Relaxed structures from a DFT study of a 5-layer stack of WSe2 in AbA BcB CaC AbA BcB stacking; sites lettered from the bottom, anions in capitals

They can include metastable forms, forms that only their symmetry keeps from distorting, and reference structures, such as a clean host or a free molecule. Many lattices were held, and may come from another functional.

A free-standing sheet (10 Se and 5 W atoms), relaxed in r2SCAN+rVV10:
15
Lattice="2.8606 -1.6516 0 2.8606 1.6516 0 0 0 44" pbc="T T F"
Se 0 0 7.115
W 1.907 0 8.782
Se 0 0 10.45
Se 1.907 0 13.728
W 3.814 0 15.395
Se 1.907 0 17.063
Se 3.814 0 20.333
W 0 0 22
Se 3.814 0 23.668
Se 0 0 26.938
W 1.907 0 28.605
Se 0 0 30.273
Se 1.907 0 33.55
W 3.814 0 35.217
Se 1.907 0 36.885

A free-standing sheet (10 Se and 5 W atoms), relaxed in rev-vdW-DF2:
15
Lattice="2.857 -1.6495 0 2.857 1.6495 0 0 0 44" pbc="T T F"
Se 0 0 7.191
W 1.905 0 8.877
Se 0 0 10.566
Se 1.905 0 13.751
W 3.809 0 15.438
Se 1.905 0 17.127
Se 3.809 0 20.312
W 0 0 21.999
Se 3.809 0 23.689
Se 0 0 26.873
W 1.905 0 28.56
Se 0 0 30.249
Se 1.905 0 33.434
W 3.809 0 35.122
Se 1.905 0 36.809

A free-standing sheet (10 Se and 5 W atoms), relaxed in optB86b-vdW:
15
Lattice="2.855 -1.6483 0 2.855 1.6483 0 0 0 44" pbc="T T F"
Se 0 0 7.165
W 1.903 0 8.851
Se 0 0 10.54
Se 1.903 0 13.738
W 3.807 0 15.425
Se 1.903 0 17.115
Se 3.807 0 20.312
W 0 0 21.999
Se 3.807 0 23.689
Se 0 0 26.886
W 1.903 0 28.573
Se 0 0 30.263
Se 1.903 0 33.46
W 3.807 0 35.148
Se 1.903 0 36.835

A free-standing sheet (10 Se and 5 W atoms), relaxed in LDA:
15
Lattice="2.8167 -1.6262 0 2.8167 1.6262 0 0 0 44" pbc="T T F"
Se 0 0 7.474
W 1.878 0 9.144
Se 0 0 10.818
Se 1.878 0 13.897
W 3.756 0 15.568
Se 1.878 0 17.242
Se 3.756 0 20.328
W 0 0 21.999
Se 3.756 0 23.673
Se 0 0 26.759
W 1.878 0 28.43
Se 0 0 30.104
Se 1.878 0 33.183
W 3.756 0 34.855
Se 1.878 0 36.526
